Relaxed surfaces of Nb2O5 (C2/c)

Miller indices refer to the conventional cell with roughly a = 5.5 Å, b = 5.5 Å, c = 13.2 Å, beta = 102.1°. A slab's termination, or an adsorbate's site, needn't be the most stable one. Unless it was free, the lattice is the bulk crystal's, which may come from another functional.

A (110) slab (12 Nb and 30 O atoms), relaxed in r2SCAN with the first 16 atoms held:
42
Lattice="3.9011 0 0 -1.9291 13.0015 0 0 0 26.8579" pbc="T T F"
O 0.962 2.762 11.246
O 2.929 0.198 11.756
O 0.95 8.957 12.337
O -0.913 6.839 12.672
Nb 1.199 6.825 12.666
O 1.006 4.948 12.916
Nb 0.969 3.047 13.012
O 2.919 2.6 13.272
O 0.971 0.952 13.586
Nb 2.921 0.505 13.845
O 0.953 11.606 13.942
O -1.029 9.714 14.186
Nb 0.761 9.729 14.192
O 1.01 7.596 14.521
O 0.96 3.354 15.102
O 2.927 0.79 15.612
O 0.936 2.296 7.274
O 2.872 6.379 8.416
O 0.87 8.382 8.617
Nb 1.104 6.41 8.881
Nb 0.926 2.564 8.952
O 0.888 4.501 8.973
O 2.882 1.993 9.292
O 0.937 0.352 9.567
O 0.928 11.166 9.803
Nb 2.903 0.049 10.013
Nb 0.788 9.284 10.257
O -1.03 9.284 10.436
O 1.033 6.923 10.668
O 0.927 9.63 16.19
O -0.911 7.269 16.422
Nb 1.172 7.27 16.601
Nb 0.986 3.503 16.845
O 1.032 5.387 17.055
O 2.952 3.2 17.291
O 1.007 1.559 17.566
Nb 2.964 0.988 17.906
O 1.072 12.052 17.884
Nb 0.856 10.143 17.977
O 1.09 8.172 18.241
O -0.912 10.175 18.442
O 2.953 1.256 19.584

A (001) slab (4 Nb and 10 O atoms), relaxed in r2SCAN:
14
Lattice="3.9011 0 0 -0.002 3.9011 0 0 0 25.9544" pbc="T T F"
O 2.025 0.87 7.497
O 0.069 2.811 7.558
Nb 1.889 2.97 7.885
O 1.927 2.943 9.768
O 1.94 1.022 11.697
Nb 1.941 3.137 11.661
O 3.889 2.941 12.133
O 1.938 2.888 13.821
O 3.888 0.906 14.257
Nb 3.885 2.692 14.294
O -0.002 2.886 16.186
Nb 0.036 2.859 18.069
O 1.856 3.018 18.397
O 3.803 1.058 18.457

A (11-1) slab (12 Nb and 30 O atoms), relaxed in r2SCAN with the first 16 atoms held:
42
Lattice="3.9011 0 0 -1.9271 12.9948 0 0 0 26.0802" pbc="T T F"
O 1.004 10.827 10.974
O 0.964 0.432 11.248
O 1.014 4.655 11.952
Nb 0.765 6.789 12.271
O 2.876 6.777 12.261
O 0.957 8.656 12.589
O -0.955 11.004 12.946
Nb 0.971 0.18 13.02
Nb 0.995 10.5 13.061
O 0.993 12.671 13.134
O 1.008 2.023 13.491
Nb 1.201 3.89 13.81
O 2.991 3.902 13.819
O 0.952 6.024 14.128
O 1.002 10.248 14.832
O -0.965 12.848 15.106
O 0.998 0.992 7.261
O -0.913 7.378 8.035
O 1.071 5.367 8.202
Nb 0.868 7.248 8.481
O 1.062 9.285 8.539
Nb 1.014 0.711 8.934
O -0.914 11.474 8.891
O 2.962 0.113 9.082
Nb 1.034 11.02 9.235
O 1.078 2.589 9.515
Nb 1.195 4.397 9.891
O 3.008 4.557 10.011
O 0.948 6.839 10.278
O 1.018 3.84 15.803
O 2.859 6.122 16.069
Nb 0.771 6.282 16.189
O 0.888 8.09 16.565
Nb -0.995 12.654 16.846
O -0.996 10.567 16.998
Nb 0.952 9.968 17.146
O 0.953 12.2 17.189
O 0.904 1.394 17.541
Nb 1.098 3.432 17.599
O 0.895 5.312 17.879
O 2.879 3.301 18.045
O 0.968 9.687 18.819

A (112) slab (16 Nb and 40 O atoms), relaxed in r2SCAN with the first 22 atoms held:
56
Lattice="3.9011 0 0 1.968 16.1463 0 0 0 26.6643" pbc="T T F"
O 2.927 7.262 11.064
O 2.917 10.096 11.248
O 0.9 2.999 11.759
Nb 2.69 3.014 11.756
O 2.985 15.896 11.801
Nb 5.096 15.88 11.803
O 4.87 8.798 12.311
O 4.859 11.632 12.496
Nb 2.919 8.53 12.753
O 4.904 14.35 12.919
O 2.939 1.298 13.064
O 2.877 3.812 13.6
O 2.881 6.906 13.745
Nb 4.866 12.727 13.912
O 2.925 9.624 14.168
O 2.915 12.458 14.353
O 1.015 2.111 14.906
Nb 3.126 2.096 14.908
O 0.898 5.36 14.864
Nb 2.688 5.376 14.861
O 4.868 11.16 15.416
O 4.857 13.994 15.601
O 4.877 8.805 6.369
O 4.838 15.334 7.488
O 2.799 2.494 7.688
Nb 4.876 8.054 7.891
O 2.924 7.407 8.027
O 2.878 13.428 8.321
Nb 2.771 1.012 8.538
Nb 4.937 13.89 8.561
O 0.889 0.723 8.746
O 0.974 6.189 9.154
O 4.879 9.304 9.261
Nb 2.933 6.138 9.706
O 4.826 11.983 9.794
O 4.903 14.88 10.114
O 2.898 4.476 10.481
O 2.882 1.469 10.578
Nb 4.849 10.536 10.796
Nb 2.935 10.72 15.868
O 2.934 3.641 16.086
O 2.918 0.634 16.184
O 2.881 6.377 16.551
O 2.958 9.274 16.871
Nb 4.852 15.118 16.958
O 2.905 11.952 17.403
O 2.909 15.067 17.511
O 1.026 4.387 17.918
Nb 3.045 4.098 18.127
Nb 2.847 7.366 18.104
O 1.005 7.828 18.343
O 4.86 13.849 18.637
Nb 2.908 13.202 18.774
O 3.017 2.616 18.976
O 2.947 5.922 19.177
O 2.908 12.452 20.296

A (114) slab (20 Nb and 50 O atoms), relaxed in r2SCAN:
70
Lattice="3.9011 0 0 1.964 21.7742 0 0 0 29.5075" pbc="T T F"
O 1 2.484 7.237
Nb 2.949 2.616 7.845
O 2.96 4.214 8.581
O 2.945 15.611 9.052
O 2.928 1.441 9.194
Nb 4.895 15.721 9.645
O 1.004 5.706 9.748
O 4.847 20.175 10.141
Nb 2.851 5.706 10.185
O 4.9 17.314 10.436
O 0.942 0.339 10.715
Nb 2.748 0.122 10.782
O 2.952 7.381 10.826
O 4.896 14.54 10.96
O 4.876 11.907 11.297
O 2.894 4.576 11.65
O 2.964 18.811 11.668
Nb 5.08 18.916 11.75
O 0.972 8.786 12.105
O 2.91 1.505 12.346
Nb 2.783 8.721 12.475
Nb 4.879 13.111 12.508
O 4.908 20.742 12.551
O 2.927 13.069 13.013
Nb 2.696 3.278 13.087
O 0.909 3.351 13.095
O 2.928 10.265 13.392
O 4.879 17.874 13.358
O 4.86 15.1 13.564
O 2.849 7.434 13.859
O 1.041 0.209 14.034
Nb 3.155 0.221 14.117
O 4.878 12.036 14.309
O 2.886 4.525 14.682
Nb 4.853 16.49 14.677
O 2.934 2.043 14.826
Nb 2.932 11.853 14.831
O 2.906 16.307 15.199
Nb 2.666 6.348 15.39
O 0.878 6.36 15.473
O 4.935 20.909 15.649
O 2.925 13.243 15.943
O 2.905 10.469 16.15
O 4.857 18.078 16.115
O 1.01 3.218 16.413
Nb 3.124 3.291 16.42
O 4.858 15.274 16.495
O 2.877 7.601 16.956
Nb 2.905 15.232 17
Nb 5.001 19.622 17.032
O 2.91 5.064 17.162
O 2.911 19.557 17.403
Nb 2.704 9.427 17.757
O 0.919 9.532 17.839
O 2.926 1.993 17.857
O 2.908 16.436 18.211
O 2.888 13.803 18.548
Nb 3.072 6.447 18.725
O 4.833 20.963 18.681
O 0.977 6.23 18.793
O 2.885 11.029 19.072
Nb 2.969 0.863 19.323
O 2.937 8.168 19.367
O 0.915 0.863 19.759
Nb 2.889 12.622 19.863
O 2.892 5.128 20.314
O 4.839 12.732 20.455
O 2.86 2.354 20.927
Nb 2.871 3.952 21.663
O 0.919 4.085 22.271

A (11-2) slab (12 Nb and 30 O atoms), relaxed in r2SCAN:
42
Lattice="3.9011 0 0 -1.9251 14.1113 0 0 0 26.1512" pbc="T T F"
O -0.958 7.784 7.052
Nb 0.987 8.016 7.595
O 0.971 0.364 7.917
O 0.992 9.82 7.937
O -0.954 11.669 8.971
O 0.982 7.249 9.146
Nb 0.996 11.283 9.29
Nb -0.954 13.949 9.536
O 0.997 13.272 9.59
O 1.053 4.466 10.169
O 1.01 1.438 10.518
O 0.996 10.416 10.783
O 2.929 6.362 10.917
Nb 0.813 6.182 11.13
Nb 1.182 3.123 11.474
O -0.955 12.811 11.522
O 2.987 3.023 11.627
O 1.019 7.926 12.047
O 0.946 5.03 12.634
O -0.952 10.085 12.838
Nb 1.004 9.54 12.96
Nb -0.961 12.237 13.191
O 0.994 11.692 13.313
O 1.022 2.636 13.517
O -0.976 13.851 14.105
O 2.883 4.642 14.524
O 0.997 8.965 14.629
Nb 0.786 4.543 14.677
Nb 1.155 1.483 15.021
O 2.94 1.304 15.235
O -0.953 11.36 15.369
O 0.958 6.227 15.634
O 0.915 3.199 15.982
Nb 0.996 7.827 16.615
O -0.954 8.505 16.561
Nb -0.953 10.493 16.861
O 0.986 0.416 17.005
O 0.997 10.107 17.18
O 0.997 7.301 18.235
O -0.95 11.956 18.214
Nb -0.944 13.761 18.556
O 1.001 13.992 19.099

A (113) slab (16 Nb and 40 O atoms), relaxed in r2SCAN:
56
Lattice="3.9011 0 0 1.966 18.7667 0 0 0 26.8734" pbc="T T F"
O 0.99 1.976 7.172
Nb 2.935 2.049 7.79
O 2.932 12.044 7.934
Nb 4.886 12.079 8.537
O 2.945 3.548 8.691
O 2.917 0.732 9.016
O 4.892 13.542 9.532
O 4.834 16.406 9.596
O 0.976 8.042 9.715
O 4.887 10.723 9.684
O 0.985 4.937 10.071
Nb 4.696 18.044 10.443
O 2.893 18.255 10.432
Nb 2.829 4.855 10.507
O 2.957 14.864 10.946
Nb 0.979 9.131 11.032
Nb 5.074 14.995 11.043
O 2.928 9.046 11.532
O 2.922 6.232 11.625
O 2.878 3.404 11.677
O 4.905 16.676 12.07
O 2.894 0.426 12.179
O 4.864 10.956 12.367
O 4.869 13.735 12.503
O 0.978 7.9 12.733
Nb 2.683 2.127 13.09
O 0.896 2.202 13.165
Nb 2.933 7.693 13.252
Nb 4.855 12.208 13.622
O 2.991 17.698 13.708
Nb 5.105 17.774 13.783
O 2.909 12 14.141
O 2.92 6.166 14.37
O 2.924 8.945 14.506
O 2.928 0.708 14.694
O 2.883 3.225 14.803
O 4.866 13.668 15.248
O 4.91 16.496 15.196
O 4.861 10.855 15.341
Nb 2.714 4.905 15.83
Nb 2.908 10.769 15.841
O 0.93 5.037 15.927
O 0.994 1.645 16.442
Nb 3.092 1.856 16.43
Nb 4.959 15.045 16.367
O 2.902 14.964 16.803
O 2.901 9.178 17.189
O 2.911 11.858 17.159
O 2.954 3.494 17.277
O 2.897 6.359 17.342
O 2.905 0.402 17.857
O 4.843 16.353 18.182
Nb 2.902 7.822 18.336
O 0.955 7.857 18.94
Nb 4.853 17.851 19.083
O 2.897 17.924 19.702
